Relaxed surfaces of InOsO4 (P21/c)

Miller indices refer to the conventional cell with roughly a = 5.7 Å, b = 4.8 Å, c = 5.6 Å, beta = 110.5°. A slab's termination, or an adsorbate's site, needn't be the most stable one. Unless it was free, the lattice is the bulk crystal's, which may come from another functional.

A (11-1) slab (8 In, 32 O and 8 Os atoms, net moment 3.7 μB), relaxed in r2SCAN:
48
Lattice="6.4695 0 0 -3.1386 6.6238 0 0 0 26.9965" pbc="T T F"
O 1.864 3.198 7.203
O 4.669 3.591 7.293
O -0.283 1.203 8.12
O 0.251 5.605 8.171
In 0.018 3.403 8.305
Os 3.216 3.393 8.425
In 1.555 0.107 8.507
O 3.12 5.375 8.5
O 3.343 1.418 8.565
Os 4.813 0.08 8.732
O 1.634 3.338 9.7
O 4.738 3.463 9.847
O 4.89 0.061 10.536
O 1.401 0.235 10.623
O -0.165 4.698 11.709
O -0.234 2.082 11.772
In 1.567 3.446 11.757
Os 4.828 3.445 11.752
Os 6.407 0.121 11.908
O 3.318 2.233 11.936
O 3.379 4.783 11.892
In 3.096 0.154 11.979
O 4.892 0.021 13.107
O 1.324 0.204 13.223
O -1.516 3.391 13.773
O 1.385 3.574 13.89
In 3.181 3.441 15.018
O 2.959 1.363 15.06
Os -0.13 3.474 15.088
O -0.241 5.436 15.105
In 4.71 0.149 15.239
Os 1.449 0.151 15.244
O 0.041 1.513 15.224
O 3.303 5.521 15.288
O -1.593 3.361 16.373
O 1.387 3.535 16.46
O 1.539 0.132 17.15
O 4.643 0.258 17.297
Os 1.464 3.515 18.264
O 2.934 2.178 18.432
In 4.722 3.489 18.489
O 0.018 4.844 18.496
Os 3.061 0.202 18.571
In 6.259 0.192 18.691
O 2.888 4.614 18.825
O 0.091 2.392 18.877
O 1.608 0.004 19.703
O 4.413 0.397 19.793

A (21-1) slab (10 In, 40 O and 10 Os atoms), relaxed in r2SCAN with the first 22 atoms held:
60
Lattice="7.3297 0 0 -0.2739 8.0058 0 0 0 27.4311" pbc="T T F"
O 4.463 7.393 11.649
O 3.443 1.79 11.967
O 0.4 3.466 12.026
O 6.756 6.377 12.185
In 1.241 5.366 12.506
In 4.906 5.366 12.506
O 3.056 4.355 12.828
O 6.644 0.936 13.046
O 2.083 7.266 12.986
O 5.349 3.339 13.364
Os 3.521 2.704 13.716
Os 7.186 2.704 13.716
O 1.693 2.07 14.067
O 0.398 4.472 14.385
O 4.686 6.149 14.445
O 3.986 1.054 14.603
In 2.136 0.043 14.925
In 5.801 0.043 14.925
O 0.012 7.038 15.246
O 6.642 1.943 15.405
O 3.6 3.619 15.464
O 2.305 6.022 15.782
O 6.169 5.982 7.236
O 1.515 6.266 7.62
In -0.162 7.945 7.711
O 5.452 3.534 8.348
O 3.905 5.74 8.593
Os 5.7 5.268 8.804
Os 2.108 5.353 8.981
O 2.413 3.509 9.269
O 0.236 4.677 9.309
O 3.381 0.77 9.617
O 6.217 6.983 9.628
In 4.298 2.648 9.988
In 0.531 2.697 10.073
O 6.098 1.602 10.329
O 5.057 4.523 10.618
O 2.085 6.258 10.593
O 1.06 0.671 10.881
Os 2.932 0.079 11.278
Os 6.299 7.996 11.289
Os 4.122 5.352 16.143
Os 0.466 5.44 16.168
O 5.974 4.734 16.531
O 1.905 0.875 16.799
O 4.726 7.139 16.84
O 0.947 3.824 17.146
In 6.496 2.752 17.326
In 2.731 2.721 17.382
O 0.544 6.481 17.74
O 3.637 4.633 17.851
O 4.628 1.914 18.069
O 6.842 0.812 18.186
Os 4.982 0.1 18.444
Os 1.299 0.088 18.631
O 2.84 7.422 18.669
O 1.795 1.779 19.103
In 2.919 5.508 19.876
O 5.075 7.481 19.994
O 0.649 7.487 20.189

A (10-1) slab (6 In, 24 O and 6 Os atoms), relaxed in r2SCAN:
36
Lattice="4.7236 0 0 0 6.4695 0 0 0 27.8792" pbc="T T F"
O 2.693 0.453 7
O 3.318 3.141 7.327
In 2.386 4.956 8.081
Os 2.518 1.733 8.237
O 1.308 3.078 8.747
O 1.409 0.206 9.087
O 3.989 5.073 9.465
O 3.739 1.554 9.591
Os 0.066 0.084 10.474
In 0.082 3.379 10.485
O 0.851 1.638 11.38
O 1.046 5.117 11.353
O 3.16 3.509 11.797
O 3.411 6.424 11.881
In 2.406 1.766 12.78
Os 2.418 5.003 12.787
O 1.624 0.022 13.729
O 1.421 3.566 13.69
O 3.986 1.932 14.155
O 3.783 4.857 14.194
In 0.044 0.188 15.104
Os 0.056 3.42 15.097
O 1.05 1.999 16.003
O 0.798 4.914 16.087
O 3.213 0.316 16.504
O 3.408 3.306 16.531
Os 2.428 1.87 17.41
In 2.444 5.044 17.399
O 1.377 0.4 18.293
O 1.628 3.35 18.419
O 3.771 1.748 18.797
O 3.67 5.345 19.137
Os 0.157 0.22 19.647
In 0.025 3.466 19.803
O 0.956 5.282 20.557
O 0.332 1.5 20.884

A (010) slab (6 In, 24 O and 6 Os atoms), relaxed in r2SCAN:
36
Lattice="5.6047 0 0 -1.9818 5.36 0 0 0 28.1845" pbc="T T F"
O 4.237 1.477 7.079
O 0.631 3.436 7.312
In 2.853 0.042 8.175
Os -0.789 2.699 8.249
O -1.135 4.486 8.725
O 3.076 1.991 9.176
O 0.266 1.917 9.538
O 1.853 4.457 9.797
Os 1.866 2.633 10.544
In 3.633 5.262 10.603
O 1.77 0.811 11.277
O 3.407 3.308 11.528
O 0.579 3.277 11.908
O 4.572 0.861 12.151
Os -0.964 2.624 12.922
In 0.821 5.307 12.898
O -0.934 4.399 13.694
O 3.063 1.947 13.887
O 0.261 1.947 14.299
O 1.868 4.399 14.492
Os 1.838 2.624 15.264
In 3.623 5.307 15.287
O 1.769 0.861 16.036
O 3.382 3.277 16.278
O 0.604 3.308 16.658
O 4.573 0.811 16.909
Os -0.936 2.633 17.642
In 0.83 5.263 17.583
O -0.949 4.457 18.389
O 3.068 1.917 18.649
O 0.274 1.991 19.01
O 1.667 4.487 19.461
Os 2.014 2.699 19.937
In 0.05 0.043 20.012
O 3.433 3.437 20.874
O 1.434 1.478 21.107
